Relaxed structures: P6422 TaSi2(0001) on P-6m2 InSe(0001)

3 cells of TaSi2(0001) on 4 of InSe(0001), with [01-10] along [11-20]; the film is strained by −2.5% and −2.5% in the plane and +1.1% along its normal. The learned potential PET-MAD placed the film on the substrate, for up to three pairs of terminations. DFT then relaxed up to 6 Å on each side of the interface, with the rest of the substrate held and the rest of the film rigid, and the same atoms of each slab alone.

The interface (32 In, 32 Se, 36 Si and 18 Ta atoms), relaxed in r2SCAN+rVV10:
118
Lattice="8.0519 0 0 -4.026 6.9732 0 0 0 57.6" pbc="T T F"
Se 0.005 0.007 6.628
Se 4.031 0.007 6.628
Se -2.008 3.493 6.628
Se 2.018 3.493 6.628
In 0.005 2.331 7.9
In 4.031 2.331 7.9
In -2.008 5.817 7.9
In 2.018 5.817 7.9
In 0 2.324 10.689
In 4.026 2.324 10.689
In -2.013 5.811 10.689
In 2.013 5.811 10.689
Se 0 0 11.957
Se 4.026 0 11.957
Se -2.013 3.487 11.957
Se 2.013 3.487 11.957
Se 2.013 1.162 15.079
Se 6.039 1.162 15.079
Se 0 4.649 15.079
Se 4.026 4.649 15.079
In 0 0 16.347
In 4.026 0 16.347
In -2.013 3.487 16.347
In 2.013 3.487 16.347
In 0 0 19.134
In 4.026 0 19.134
In -2.013 3.487 19.134
In 2.013 3.487 19.134
Se 2.013 1.162 20.402
Se 6.039 1.162 20.402
Se 0 4.649 20.402
Se 4.026 4.649 20.402
Se 0 0 23.524
Se 4.026 0 23.524
Se -2.013 3.487 23.524
Se 2.013 3.487 23.524
In 0 2.324 24.792
In 4.026 2.324 24.792
In -2.013 5.811 24.792
In 2.013 5.811 24.792
In 0 2.324 27.58
In 4.026 2.324 27.58
In -2.013 5.811 27.58
In 2.013 5.811 27.58
Se 0 0 28.848
Se 4.026 0 28.848
Se -2.013 3.487 28.848
Se 2.013 3.487 28.848
Se 2.013 1.162 31.969
Se 6.039 1.162 31.969
Se 0 4.649 31.969
Se 4.026 4.649 31.969
In 4.031 0.011 33.237
In 8.05 0.001 33.229
In 1.999 3.471 33.232
In 6.03 3.492 33.232
In -0.01 0.038 36.044
In 1.998 3.165 36.033
In 5.806 3.73 36.024
In 0.388 6.951 36.019
Se 0.008 4.571 37.151
Se 2.235 0.76 37.341
Se 6.263 1.517 37.391
Se 3.626 4.732 37.405
Si 0.072 4.614 39.694
Si 1.318 2.402 39.947
Ta 2.68 0.058 39.984
Si 4.065 2.342 40.016
Si -2.534 4.608 39.985
Ta 2.794 4.654 40.029
Si 1.306 6.819 40.002
Si 0.029 0.075 40.054
Ta 6.723 2.278 40.057
Si 7.385 1.112 42.217
Si 2.086 1.237 42.164
Ta 4.75 1.163 42.235
Si 3.364 3.437 42.188
Si -1.922 3.544 42.2
Ta 0.702 3.498 42.233
Ta -3.303 5.814 42.231
Si -0.656 5.769 42.173
Si 2.087 5.851 42.203
Si 6.117 1.123 44.424
Ta 0.718 1.169 44.413
Si 3.357 1.208 44.409
Si -0.66 3.538 44.421
Si 2.096 3.458 44.41
Ta 4.744 3.496 44.413
Si -1.922 5.778 44.406
Ta 0.715 5.818 44.431
Si 3.364 5.857 44.414
Ta 2.73 0.006 46.64
Si 5.468 0 46.644
Si 8.043 0.012 46.641
Ta -1.296 2.33 46.64
Si 1.442 2.324 46.644
Si 4.017 2.337 46.641
Si -2.584 4.648 46.644
Si -0.009 4.661 46.641
Ta 2.73 4.655 46.64
Si 7.398 1.116 48.823
Si 2.093 1.22 48.827
Ta 4.744 1.169 48.83
Si 3.372 3.441 48.823
Si -1.933 3.544 48.827
Ta 0.718 3.493 48.83
Ta -3.308 5.817 48.83
Si -0.654 5.765 48.823
Si 2.093 5.868 48.827
Ta 0.718 1.17 50.957
Ta 4.744 3.495 50.957
Ta 0.718 5.819 50.957
Si 3.363 1.165 51.062
Si 6.124 1.18 51.054
Si -0.663 3.489 51.062
Si 2.098 3.505 51.054
Si -1.928 5.829 51.054
Si 3.363 5.814 51.062

The strained slab of P6422 TaSi2(0001) alone (36 Si and 18 Ta atoms), relaxed in r2SCAN+rVV10:
54
Lattice="8.0519 0 0 -4.026 6.9732 0 0 0 25.6" pbc="T T F"
Si 0.031 0.06 7.161
Si 1.34 2.265 7.161
Si 4.057 2.384 7.161
Si 5.366 4.59 7.161
Si 0.031 4.709 7.161
Si 1.34 6.914 7.161
Ta 2.699 0 7.398
Ta -1.327 2.325 7.398
Ta 2.699 4.649 7.398
Ta 4.708 1.161 9.449
Ta 0.682 3.485 9.449
Ta -3.344 5.809 9.449
Si 7.366 1.09 9.471
Si 2.051 1.231 9.471
Si 3.34 3.415 9.471
Si -1.974 3.556 9.471
Si -0.686 5.739 9.471
Si 2.051 5.88 9.471
Si 6.083 1.131 11.66
Ta 0.683 1.162 11.688
Si 3.333 1.192 11.659
Si -0.693 3.516 11.659
Si 2.058 3.455 11.66
Ta 4.709 3.486 11.688
Si -1.968 5.779 11.66
Ta 0.683 5.81 11.688
Si 3.333 5.841 11.659
Si 8.009 0.005 13.898
Ta -1.33 2.324 13.898
Si 1.407 2.317 13.901
Si 3.983 2.33 13.898
Si -2.619 4.642 13.901
Ta 2.696 4.648 13.898
Si -0.043 4.654 13.898
Ta -1.33 6.972 13.898
Si 1.407 6.966 13.901
Si 7.363 1.109 16.08
Si 2.058 1.213 16.084
Ta 4.709 1.162 16.087
Si 3.337 3.434 16.08
Si -1.968 3.537 16.084
Ta 0.683 3.486 16.087
Ta -3.343 5.81 16.087
Si -0.689 5.758 16.08
Si 2.058 5.861 16.084
Ta 0.684 1.164 18.214
Ta 4.71 3.488 18.214
Ta 0.684 5.812 18.214
Si 3.329 1.158 18.319
Si 6.089 1.173 18.311
Si -0.697 3.482 18.319
Si 2.063 3.498 18.311
Si -1.963 5.822 18.311
Si 3.329 5.807 18.319
